Relaxed crystal structures

Hg2SeS (I-42d), relaxed in r2SCAN+rVV10:
{"group": "I-42d", "cell": {"a": 6.021, "c": 12.029}, "sites": [["S", "4a", 0, 0, 0], ["Se", "4b", 0, 0, 0.5], ["Hg", "8d", 0.2351, 0.25, 0.125]]}
